Relaxed point defects in Cs2S3 (Cmc21)

Each is one defect in a periodic cell, named by the atoms that it adds and removes. Nearby atoms may have rearranged, and its site needn't be the most stable one. Unless it was free, the lattice is the bulk crystal's, which may come from another functional.

One interstitial H atom (Cs20HS30, charge +1), loosely relaxed in r2SCAN+rVV10:
51
Lattice="0 -10.9975 0 -7.6219 0 7.9604 -11.4329 -5.4987 -7.9604" pbc="T T T"
Cs -11.416 -11.748 -6.604
S -7.711 -13.289 -5.155
S -11.381 -7.798 -5.106
Cs -11.411 -15.46 -5.034
Cs -7.629 -9.88 -4.869
S -5.968 -12.843 -4.108
S -13.075 -7.358 -3.977
S -9.345 -12.872 -3.932
S -9.734 -7.282 -3.937
S -13.406 -12.753 -3.39
Cs -7.503 -4.745 -2.681
Cs -11.271 -10.074 -2.615
Cs -15.423 -5.153 -2.532
S -12.481 -14.103 -2.038
S -15.295 -8.678 -1.136
S -7.536 -8.698 -1.137
S -3.694 -3.234 -1.095
Cs -3.818 -6.595 -1.009
H -10.204 -3.501 -0.991
Cs -7.516 -12.11 -0.938
Cs -11.423 -6.501 -0.857
Cs -15.57 -11.97 -0.711
S -13.385 -14.476 -0.258
S -17.43 -14.707 -0.029
S -5.866 -9.185 0.009
S -13.598 -9.132 -0.02
S -9.226 -9.107 0.011
S -1.725 -9.1 0.028
S -16.983 -9.001 0.044
S -5.398 -3.66 0.011
S -9.464 -3.744 0.104
S -2.062 -3.738 0.097
Cs -11.386 -11.806 1.158
Cs -7.482 -6.292 1.332
Cs -15.277 -6.223 1.349
Cs -3.794 -0.771 1.301
S -11.365 -7.78 2.771
S -7.703 -2.328 2.783
Cs -11.439 -4.392 2.947
Cs -7.648 -9.92 3.046
Cs -3.818 -4.42 3.122
S -3.503 -7.953 3.275
S -13.057 -7.341 3.898
S -9.715 -7.305 3.95
S -6.025 -1.898 3.933
S -9.365 -1.847 3.939
S -5.313 -7.516 4.092
Cs -11.432 -10.234 5.218
Cs -7.675 -4.723 5.285
S -7.674 -8.69 6.819
Cs -7.78 -1.088 7.011

One interstitial H atom (Cs20HS30, charge -1), loosely relaxed in r2SCAN+rVV10:
51
Lattice="0 -10.9975 0 -7.6219 0 7.9604 -11.4329 -5.4987 -7.9604" pbc="T T T"
Cs -11.349 -11.792 -6.715
S -7.644 -13.292 -5.108
S -11.418 -7.778 -5.091
Cs -7.606 -9.9 -4.864
Cs -11.46 -15.366 -4.81
S -13.697 -12.767 -4.307
S -5.951 -12.851 -3.972
S -13.111 -7.345 -3.961
S -9.31 -12.815 -3.939
S -9.766 -7.352 -3.898
Cs -15.111 -15.63 -2.654
Cs -11.507 -10.269 -2.671
Cs -7.611 -4.746 -2.648
S -12.273 -14.123 -1.427
S -7.629 -8.78 -1.185
S -15.173 -8.749 -1.115
S -3.686 -3.239 -1.142
Cs -15.101 -12.174 -0.935
Cs -7.628 -12.166 -0.894
Cs -3.764 -6.643 -0.884
Cs -11.41 -6.491 -0.805
H -10.378 -3.563 -0.474
S -5.93 -9.252 -0.068
S -5.405 -3.664 -0.055
S -17.387 -14.647 -0.025
S -16.865 -9.252 -0.005
S -9.297 -9.201 -0.011
S -1.689 -9.249 0.012
S -13.51 -9.158 0.069
S -2.049 -3.702 0.06
S -13.31 -3.806 0.262
S -9.312 -3.864 0.353
Cs -11.401 -12.021 1.192
Cs -7.439 -6.424 1.325
Cs -15.324 -6.317 1.349
Cs -3.8 -0.768 1.3
S -4.039 -7.725 2.681
S -11.416 -7.8 2.864
S -7.495 -2.275 2.911
Cs -7.593 -9.906 3.054
Cs -3.89 -4.353 3.07
Cs -11.365 -4.426 3.152
S -13.088 -7.358 4.024
S -9.733 -7.397 4.021
S -9.205 -1.842 4.023
S -5.552 -7.335 4.061
S -5.855 -1.746 4.085
Cs -11.402 -10.302 5.229
Cs -7.61 -4.746 5.274
S -7.655 -8.765 6.801
Cs -7.546 -1.141 7.109

One interstitial H atom (Cs20HS30, atomic moments summing to 0.6 μB), loosely relaxed in r2SCAN+rVV10:
51
Lattice="0 -10.9975 0 -7.6219 0 7.9604 -11.4329 -5.4987 -7.9604" pbc="T T T"
Cs -11.355 -11.779 -6.675
S -7.678 -13.303 -5.111
S -11.41 -7.793 -5.091
Cs -11.422 -15.408 -4.891
Cs -7.611 -9.904 -4.858
S -13.627 -12.79 -4.056
S -5.958 -12.864 -4.02
S -13.093 -7.34 -3.953
S -9.325 -12.839 -3.92
S -9.753 -7.345 -3.913
Cs -11.44 -10.216 -2.651
Cs -15.233 -15.819 -2.626
Cs -7.579 -4.755 -2.641
S -12.319 -14.081 -1.565
S -7.593 -8.767 -1.145
S -15.188 -8.718 -1.12
S -3.693 -3.26 -1.121
Cs -7.568 -12.153 -0.9
Cs -15.219 -12.095 -0.882
Cs -3.783 -6.645 -0.903
Cs -11.384 -6.524 -0.837
H -10.343 -3.578 -0.585
S -17.374 -14.665 -0.012
S -16.88 -9.189 0.004
S -9.278 -9.199 0
S -5.91 -9.234 -0.008
S -1.679 -9.205 0.023
S -5.4 -3.686 -0.016
S -13.289 -14.721 0.107
S -13.521 -9.139 0.054
S -2.05 -3.729 0.071
S -9.355 -3.812 0.307
Cs -11.382 -11.922 1.206
Cs -7.486 -6.4 1.333
Cs -3.785 -0.788 1.29
Cs -15.305 -6.31 1.36
S -11.41 -7.794 2.846
S -3.869 -7.832 2.852
S -7.562 -2.292 2.874
Cs -7.636 -9.922 3.067
Cs -11.399 -4.42 3.117
Cs -3.844 -4.364 3.09
S -13.086 -7.354 4.001
S -9.738 -7.365 4.013
S -5.492 -7.378 4.035
S -9.254 -1.859 4.008
S -5.905 -1.801 4.036
Cs -11.42 -10.285 5.244
Cs -7.621 -4.744 5.276
S -7.637 -8.746 6.819
Cs -7.604 -1.137 7.085
